Relaxed structures from a DFT study of NH2NH adsorbed on Mo(110) precovered with 1.1 PhEt per nm²

They can include metastable forms and reference structures, such as a clean host or a free molecule. Learned potentials proposed many of the starting structures, and made any amorphous part.

A slab (C16H23Mo100N2), relaxed in rev-vdW-DF2 with the first 50 atoms held:
141
Lattice="13.6343 0 0 -4.5448 12.8545 0 0 0 25" pbc="T T F"
Mo 0 0 6
Mo 2.727 0 6
Mo 5.454 0 6
Mo 8.181 0 6
Mo 10.907 0 6
Mo -0.909 2.571 6
Mo 1.818 2.571 6
Mo 4.545 2.571 6
Mo 7.272 2.571 6
Mo 9.998 2.571 6
Mo -1.818 5.142 6
Mo 0.909 5.142 6
Mo 3.636 5.142 6
Mo 6.363 5.142 6
Mo 9.089 5.142 6
Mo -2.727 7.713 6
Mo 0 7.713 6
Mo 2.727 7.713 6
Mo 5.454 7.713 6
Mo 8.181 7.713 6
Mo -3.636 10.284 6
Mo -0.909 10.284 6
Mo 1.818 10.284 6
Mo 4.545 10.284 6
Mo 7.272 10.284 6
Mo 0.909 1.286 8.226
Mo 3.636 1.286 8.226
Mo 6.363 1.286 8.226
Mo 9.089 1.286 8.226
Mo 11.816 1.286 8.226
Mo 0 3.856 8.226
Mo 2.727 3.856 8.226
Mo 5.454 3.856 8.226
Mo 8.181 3.856 8.226
Mo 10.907 3.856 8.226
Mo -0.909 6.427 8.226
Mo 1.818 6.427 8.226
Mo 4.545 6.427 8.226
Mo 7.272 6.427 8.226
Mo 9.999 6.427 8.226
Mo -1.818 8.998 8.226
Mo 0.909 8.998 8.226
Mo 3.636 8.998 8.226
Mo 6.363 8.998 8.226
Mo 9.089 8.998 8.226
Mo -2.727 11.569 8.226
Mo 0 11.569 8.226
Mo 2.727 11.569 8.226
Mo 5.454 11.569 8.226
Mo 8.181 11.569 8.226
Mo 5.463 0.006 10.443
Mo 13.63 0.008 10.442
Mo -0.893 2.582 10.415
Mo 1.82 2.577 10.44
Mo 7.281 2.57 10.431
Mo 3.63 5.148 10.448
Mo 9.084 5.141 10.437
Mo -2.72 7.723 10.45
Mo 2.731 7.717 10.444
Mo -0.919 10.274 10.45
Mo 4.524 10.284 10.449
Mo 7.251 10.28 10.45
Mo 8.186 0.001 10.485
Mo 10.902 0.004 10.473
Mo 4.552 2.576 10.469
Mo 9.998 2.566 10.485
Mo 0.911 5.142 10.453
Mo 6.37 5.12 10.461
Mo 11.807 5.147 10.469
Mo 0.007 7.703 10.469
Mo 5.472 7.699 10.458
Mo 8.195 7.708 10.457
Mo 1.792 10.283 10.455
Mo 9.989 10.283 10.456
Mo -1.806 12.85 10.462
Mo 0.9 1.278 12.584
Mo 3.563 1.296 12.605
Mo 6.381 1.28 12.637
Mo 11.883 1.276 12.635
Mo 10.97 3.831 12.581
Mo 0.015 3.874 12.593
Mo 2.712 3.856 12.599
Mo 5.419 3.879 12.577
Mo -0.884 6.415 12.595
Mo 1.828 6.424 12.615
Mo 4.513 6.441 12.581
Mo -1.815 8.991 12.559
Mo 0.931 8.96 12.587
Mo 3.65 8.998 12.588
Mo 6.335 9.045 12.585
Mo 9.059 8.994 12.598
Mo 8.218 11.53 12.579
Mo -2.772 11.555 12.586
Mo 9.053 1.26 12.653
Mo 8.188 3.872 12.677
Mo 7.232 6.439 12.735
Mo 9.996 6.427 12.685
Mo 2.697 11.507 12.723
Mo -0.022 11.583 12.694
Mo 5.523 11.596 12.678
N 9.955 0.172 14.326
C 4.477 0.3 14.604
C 9.808 4.727 14.575
N 11.232 0.741 14.736
C 5.708 1.059 14.847
H 10.704 4.111 14.835
C 8.786 6.957 14.805
C 1.174 11.038 14.809
H 3.537 0.832 14.877
C 8.522 4.077 14.858
C 7.358 4.911 14.884
C 9.993 6.161 14.856
C 7.462 6.356 14.918
C -0.102 11.716 14.877
C 2.437 11.758 14.928
C 6.93 0.355 14.956
H 8.869 8.001 15.146
H 1.186 9.985 15.126
H 11.827 0.036 15.196
H 6.413 4.48 15.235
H 4.869 12.773 15.163
H 5.629 2.061 15.275
H -1.54 6.138 15.327
H -2.205 11.524 15.293
H 7.778 0.9 15.372
H 11.092 1.541 15.371
H 8.5 3.108 15.365
H 6.662 6.929 15.392
H 3.266 11.247 15.429
H -1.275 10.027 15.481
H -2.332 7.704 15.561
C 11.164 6.617 15.698
C -1.241 11.117 15.667
C 10.977 6.291 17.187
C -1.119 11.393 17.172
H 10.871 5.207 17.343
H -1.116 12.475 17.373
H 10.074 6.778 17.584
H -0.185 10.972 17.572
H -1.961 10.946 17.722
H -1.793 6.635 17.775

A slab (C16H23Mo100N2), relaxed in rev-vdW-DF2 with the first 50 atoms held:
141
Lattice="13.6343 0 0 -4.5448 12.8545 0 0 0 25" pbc="T T F"
Mo 0 0 6
Mo 2.727 0 6
Mo 5.454 0 6
Mo 8.181 0 6
Mo 10.907 0 6
Mo -0.909 2.571 6
Mo 1.818 2.571 6
Mo 4.545 2.571 6
Mo 7.272 2.571 6
Mo 9.998 2.571 6
Mo -1.818 5.142 6
Mo 0.909 5.142 6
Mo 3.636 5.142 6
Mo 6.363 5.142 6
Mo 9.089 5.142 6
Mo -2.727 7.713 6
Mo 0 7.713 6
Mo 2.727 7.713 6
Mo 5.454 7.713 6
Mo 8.181 7.713 6
Mo -3.636 10.284 6
Mo -0.909 10.284 6
Mo 1.818 10.284 6
Mo 4.545 10.284 6
Mo 7.272 10.284 6
Mo 0.909 1.286 8.226
Mo 3.636 1.286 8.226
Mo 6.363 1.286 8.226
Mo 9.089 1.286 8.226
Mo 11.816 1.286 8.226
Mo 0 3.856 8.226
Mo 2.727 3.856 8.226
Mo 5.454 3.856 8.226
Mo 8.181 3.856 8.226
Mo 10.907 3.856 8.226
Mo -0.909 6.427 8.226
Mo 1.818 6.427 8.226
Mo 4.545 6.427 8.226
Mo 7.272 6.427 8.226
Mo 9.999 6.427 8.226
Mo -1.818 8.998 8.226
Mo 0.909 8.998 8.226
Mo 3.636 8.998 8.226
Mo 6.363 8.998 8.226
Mo 9.089 8.998 8.226
Mo -2.727 11.569 8.226
Mo 0 11.569 8.226
Mo 2.727 11.569 8.226
Mo 5.454 11.569 8.226
Mo 8.181 11.569 8.226
Mo 0.004 0 10.439
Mo 1.819 2.571 10.434
Mo 10.007 2.579 10.435
Mo 3.633 5.145 10.437
Mo -2.72 7.716 10.447
Mo 2.745 7.71 10.449
Mo 5.461 7.723 10.444
Mo 1.806 10.265 10.426
Mo 7.27 10.271 10.438
Mo 2.723 0.021 10.457
Mo 8.177 0.005 10.476
Mo 10.917 0.005 10.472
Mo -0.899 2.57 10.478
Mo 4.533 2.567 10.469
Mo 7.286 2.562 10.456
Mo 0.914 5.121 10.457
Mo 6.353 5.148 10.462
Mo 9.089 5.143 10.452
Mo 11.812 5.145 10.451
Mo 0.02 7.698 10.46
Mo 8.188 7.711 10.469
Mo -0.926 10.297 10.459
Mo 4.53 10.291 10.468
Mo 9.98 10.287 10.456
Mo 0.924 12.845 10.463
Mo 3.676 1.245 12.59
Mo 11.738 1.332 12.614
Mo 5.51 3.824 12.609
Mo -0.033 3.888 12.581
Mo 8.193 3.9 12.573
Mo 10.893 3.855 12.606
Mo -0.942 6.443 12.592
Mo 7.288 6.435 12.588
Mo 10.011 6.426 12.609
Mo -1.808 8.982 12.581
Mo 0.889 9.01 12.583
Mo 3.613 9.018 12.578
Mo 6.368 8.993 12.572
Mo 9.116 8.986 12.594
Mo 5.477 11.546 12.571
Mo 0.026 11.56 12.569
Mo 9.081 1.232 12.685
Mo 0.917 1.264 12.66
Mo 6.355 1.357 12.663
Mo 2.724 3.873 12.66
Mo 1.795 6.449 12.733
Mo 4.534 6.424 12.681
Mo -2.694 11.546 12.739
Mo 2.757 11.542 12.671
Mo 8.195 11.578 12.693
N 7.652 0.957 14.34
C 12.941 0.456 14.569
C 4.291 4.658 14.613
C 0.595 1.103 14.845
H 12.056 1.088 14.832
C 2.991 4.029 14.839
C 1.83 4.879 14.793
C 3.27 6.903 14.822
C 9.407 11.079 14.835
N 2.928 12.424 14.76
C 1.755 0.266 14.872
H 5.173 4.029 14.876
C 4.45 6.085 14.864
C 1.919 6.339 14.905
C -2.903 11.676 14.926
C 8.205 11.88 14.866
H 0.875 4.449 15.13
H 2.705 0.695 15.211
H 7.629 1.586 15.153
H 3.367 7.943 15.163
H 9.322 10.039 15.18
H 0.616 2.084 15.325
H 2.937 3.058 15.337
H 5.36 6.462 15.335
H 6.116 11.93 15.329
H 3.74 12.086 15.295
H 2.072 12.329 15.326
H -2.099 11.101 15.391
H -0.117 6.693 15.507
H 0.902 8.133 15.515
H 6.889 10.36 15.614
C 7.037 11.449 15.723
C 0.897 7.055 15.767
C 7.224 11.819 17.2
H 11.881 0.053 17.324
C 1.156 6.862 17.267
H 1.122 5.796 17.538
H 2.148 7.247 17.548
H 8.125 11.339 17.612
H 6.362 11.494 17.802
H 0.401 7.39 17.868

A slab (C16H23Mo100N2), relaxed in rev-vdW-DF2 with the first 50 atoms held:
141
Lattice="13.6343 0 0 -4.5448 12.8545 0 0 0 25" pbc="T T F"
Mo 0 0 6
Mo 2.727 0 6
Mo 5.454 0 6
Mo 8.181 0 6
Mo 10.907 0 6
Mo -0.909 2.571 6
Mo 1.818 2.571 6
Mo 4.545 2.571 6
Mo 7.272 2.571 6
Mo 9.998 2.571 6
Mo -1.818 5.142 6
Mo 0.909 5.142 6
Mo 3.636 5.142 6
Mo 6.363 5.142 6
Mo 9.089 5.142 6
Mo -2.727 7.713 6
Mo 0 7.713 6
Mo 2.727 7.713 6
Mo 5.454 7.713 6
Mo 8.181 7.713 6
Mo -3.636 10.284 6
Mo -0.909 10.284 6
Mo 1.818 10.284 6
Mo 4.545 10.284 6
Mo 7.272 10.284 6
Mo 0.909 1.286 8.226
Mo 3.636 1.286 8.226
Mo 6.363 1.286 8.226
Mo 9.089 1.286 8.226
Mo 11.816 1.286 8.226
Mo 0 3.856 8.226
Mo 2.727 3.856 8.226
Mo 5.454 3.856 8.226
Mo 8.181 3.856 8.226
Mo 10.907 3.856 8.226
Mo -0.909 6.427 8.226
Mo 1.818 6.427 8.226
Mo 4.545 6.427 8.226
Mo 7.272 6.427 8.226
Mo 9.999 6.427 8.226
Mo -1.818 8.998 8.226
Mo 0.909 8.998 8.226
Mo 3.636 8.998 8.226
Mo 6.363 8.998 8.226
Mo 9.089 8.998 8.226
Mo -2.727 11.569 8.226
Mo 0 11.569 8.226
Mo 2.727 11.569 8.226
Mo 5.454 11.569 8.226
Mo 8.181 11.569 8.226
Mo -0.894 2.59 10.43
Mo 1.83 2.56 10.446
Mo 4.54 2.576 10.438
Mo 3.652 5.136 10.448
Mo 9.085 5.128 10.443
Mo 6.366 5.154 10.447
Mo -2.722 7.713 10.438
Mo -0.9 10.291 10.446
Mo 4.544 10.268 10.445
Mo 7.255 10.287 10.445
Mo -1.828 12.848 10.443
Mo 5.446 0.004 10.462
Mo 10.905 0.007 10.479
Mo 13.624 0.017 10.459
Mo 7.271 2.578 10.464
Mo 10.019 2.563 10.479
Mo 0.914 5.144 10.476
Mo 11.799 5.147 10.457
Mo -0.012 7.721 10.452
Mo 2.724 7.707 10.451
Mo 5.444 7.711 10.462
Mo 8.185 7.706 10.47
Mo -3.628 10.28 10.461
Mo 1.819 10.274 10.461
Mo 3.652 12.842 10.457
Mo 6.419 1.232 12.612
Mo 0.885 1.3 12.581
Mo 8.198 3.845 12.574
Mo 10.925 3.843 12.581
Mo -0.006 3.857 12.57
Mo 1.828 6.446 12.572
Mo 4.527 6.44 12.586
Mo 7.26 6.424 12.573
Mo 0.924 8.979 12.587
Mo 3.651 9.014 12.609
Mo 6.344 9.026 12.606
Mo 9.024 9.037 12.604
Mo 2.699 11.54 12.572
Mo 8.21 11.539 12.582
Mo -2.723 11.575 12.574
Mo -0.011 11.559 12.575
Mo 3.639 1.298 12.674
Mo 9.023 1.276 12.663
Mo 11.856 1.259 12.673
Mo 5.443 3.85 12.67
Mo 10.002 6.441 12.677
Mo -1.812 8.979 12.678
Mo 5.5 11.588 12.684
Mo 2.714 3.863 12.753
Mo -0.9 6.41 12.756
N 9.828 0.17 14.332
C 5.238 2.073 14.611
C 10.148 8.161 14.575
N 11.091 0.77 14.757
C 2.784 2.295 14.831
C 4.224 4.323 14.827
C 11.173 5.939 14.838
H 9.257 8.787 14.831
C 3.944 1.45 14.86
H 6.124 1.444 14.865
C 5.404 3.504 14.852
C 2.876 3.755 14.925
C -1.142 6.543 14.946
C 9.964 6.727 14.854
C -1.038 7.988 14.915
C -2.204 8.809 14.866
H 4.684 12.83 15.145
H 1.835 1.859 15.171
H 11.089 4.894 15.168
H 4.324 5.362 15.17
H 7.845 6.725 15.241
H 11.672 0.091 15.268
H 3.891 0.462 15.321
H 10.913 1.596 15.347
H 6.317 3.878 15.322
H -0.099 8.43 15.265
H -2.189 9.805 15.315
H -0.345 5.975 15.427
H 0.851 4.104 15.533
H 8.656 5.171 15.528
H 1.873 5.553 15.528
C 8.768 6.263 15.655
C 1.862 4.476 15.788
C 8.884 6.615 17.144
C 2.127 4.296 17.289
H 8.963 7.704 17.286
H 2.097 3.231 17.568
H 3.119 4.686 17.562
H 9.78 6.153 17.586
H 8.004 6.263 17.702
H 1.374 4.828 17.89

A slab (C16H23Mo100N2), relaxed in rev-vdW-DF2 with the first 50 atoms held:
141
Lattice="13.6343 0 0 -4.5448 12.8545 0 0 0 25" pbc="T T F"
Mo 0 0 6
Mo 2.727 0 6
Mo 5.454 0 6
Mo 8.181 0 6
Mo 10.907 0 6
Mo -0.909 2.571 6
Mo 1.818 2.571 6
Mo 4.545 2.571 6
Mo 7.272 2.571 6
Mo 9.998 2.571 6
Mo -1.818 5.142 6
Mo 0.909 5.142 6
Mo 3.636 5.142 6
Mo 6.363 5.142 6
Mo 9.089 5.142 6
Mo -2.727 7.713 6
Mo 0 7.713 6
Mo 2.727 7.713 6
Mo 5.454 7.713 6
Mo 8.181 7.713 6
Mo -3.636 10.284 6
Mo -0.909 10.284 6
Mo 1.818 10.284 6
Mo 4.545 10.284 6
Mo 7.272 10.284 6
Mo 0.909 1.286 8.226
Mo 3.636 1.286 8.226
Mo 6.363 1.286 8.226
Mo 9.089 1.286 8.226
Mo 11.816 1.286 8.226
Mo 0 3.856 8.226
Mo 2.727 3.856 8.226
Mo 5.454 3.856 8.226
Mo 8.181 3.856 8.226
Mo 10.907 3.856 8.226
Mo -0.909 6.427 8.226
Mo 1.818 6.427 8.226
Mo 4.545 6.427 8.226
Mo 7.272 6.427 8.226
Mo 9.999 6.427 8.226
Mo -1.818 8.998 8.226
Mo 0.909 8.998 8.226
Mo 3.636 8.998 8.226
Mo 6.363 8.998 8.226
Mo 9.089 8.998 8.226
Mo -2.727 11.569 8.226
Mo 0 11.569 8.226
Mo 2.727 11.569 8.226
Mo 5.454 11.569 8.226
Mo 8.181 11.569 8.226
Mo 0.004 0 10.44
Mo 1.819 2.571 10.434
Mo 10.007 2.578 10.434
Mo 3.63 5.142 10.438
Mo 11.812 5.144 10.449
Mo -2.72 7.717 10.447
Mo 5.461 7.722 10.444
Mo 1.806 10.265 10.424
Mo 7.269 10.271 10.44
Mo 2.723 0.02 10.457
Mo 8.178 0.004 10.475
Mo 10.917 0.005 10.472
Mo -0.898 2.571 10.478
Mo 4.532 2.567 10.47
Mo 7.286 2.56 10.454
Mo 0.915 5.124 10.461
Mo 6.351 5.15 10.464
Mo 9.089 5.142 10.452
Mo 0.017 7.699 10.458
Mo 2.745 7.708 10.455
Mo 8.189 7.71 10.47
Mo -0.927 10.297 10.459
Mo 4.528 10.29 10.466
Mo 9.98 10.286 10.457
Mo 0.924 12.845 10.462
Mo 3.677 1.248 12.589
Mo 11.738 1.329 12.614
Mo 5.518 3.825 12.604
Mo -0.032 3.883 12.579
Mo 8.195 3.896 12.57
Mo 10.893 3.854 12.604
Mo -0.941 6.437 12.591
Mo 7.291 6.433 12.592
Mo 10.013 6.425 12.608
Mo -1.805 8.979 12.583
Mo 0.889 9.009 12.579
Mo 3.612 9.021 12.582
Mo 6.366 8.997 12.566
Mo 9.117 8.986 12.594
Mo 5.476 11.548 12.571
Mo 0.025 11.56 12.57
Mo 9.082 1.231 12.685
Mo 0.918 1.266 12.662
Mo 6.356 1.355 12.662
Mo 2.718 3.878 12.662
Mo 4.538 6.421 12.688
Mo 1.787 6.453 12.735
Mo -2.693 11.548 12.737
Mo 2.755 11.542 12.67
Mo 8.194 11.578 12.694
N 7.653 0.956 14.34
C 12.937 0.448 14.572
C 4.349 4.711 14.569
C 0.59 1.097 14.847
H 12.051 1.078 14.835
C 3.062 4.06 14.848
H 5.237 4.083 14.831
C 3.328 6.935 14.825
C 9.41 11.074 14.831
N 2.928 12.422 14.76
C 1.752 0.264 14.874
C 1.899 4.891 14.886
C 4.534 6.142 14.862
C 2.005 6.335 14.925
C -2.901 11.674 14.925
C 8.206 11.871 14.868
H 2.701 0.696 15.215
H 7.629 1.585 15.153
H 0.953 4.459 15.232
H 3.411 7.978 15.161
H 9.328 10.032 15.174
H 0.609 2.078 15.327
H 3.046 3.08 15.33
H 6.638 6.117 15.319
H 6.118 11.913 15.34
H 3.741 12.084 15.294
H 2.073 12.327 15.326
H 1.201 6.906 15.394
H -2.096 11.1 15.389
H 5.848 7.683 15.566
H 6.895 10.344 15.609
C 5.71 6.594 15.698
C 7.042 11.432 15.726
C 5.534 6.259 17.186
C 7.234 11.79 17.206
H 11.891 0.023 17.338
H 5.425 5.173 17.335
H 4.635 6.745 17.593
H 8.137 11.307 17.61
H 6.403 6.597 17.77
H 6.374 11.46 17.808
